Relaxed point defects in VTa3C4 (Pm-3m)

Each is one defect in a periodic cell, named by the atoms that it adds and removes. Nearby atoms may have rearranged, and its site needn't be the most stable one. Unless it was free, the lattice is the bulk crystal's, which may come from another functional.

One interstitial H atom (C16HTa12V4), relaxed in PBEsol with the lattice free:
33
Lattice="4.3839 4.3839 -4.3784 -4.406 4.3882 -4.3962 -4.3882 4.406 4.3962" pbc="T T T"
Ta -2.209 6.583 -4.395
C -0.017 6.57 -4.404
Ta 2.178 6.552 -4.395
C -2.223 8.776 -4.404
Ta -2.241 10.97 -4.395
V -4.304 4.489 -4.154
C -4.397 4.395 -2.175
Ta -2.195 4.374 -2.179
C -0.006 4.364 -2.209
Ta 2.178 4.371 -2.194
Ta 0.005 6.471 -2.237
Ta -4.418 6.598 -2.179
C -2.21 6.583 -2.204
C 2.183 6.573 -2.198
C -4.428 8.786 -2.209
Ta -2.321 8.797 -2.237
Ta -4.421 10.97 -2.194
C -2.22 10.976 -2.198
H -0.547 8.245 -1.39
V -4.396 4.397 -0.141
C -0.003 2.175 0
V -0.034 4.312 -0.004
C -2.216 4.382 -0.003
C -4.41 6.577 -0.003
Ta -2.195 6.598 -0.007
C -0.014 6.612 -0.011
C -6.617 8.789 0
V -4.48 8.758 -0.004
C -2.18 8.779 -0.011
C -4.388 4.405 2.138
Ta -2.165 4.393 2.171
Ta -4.399 6.627 2.171
C -2.21 6.583 2.193
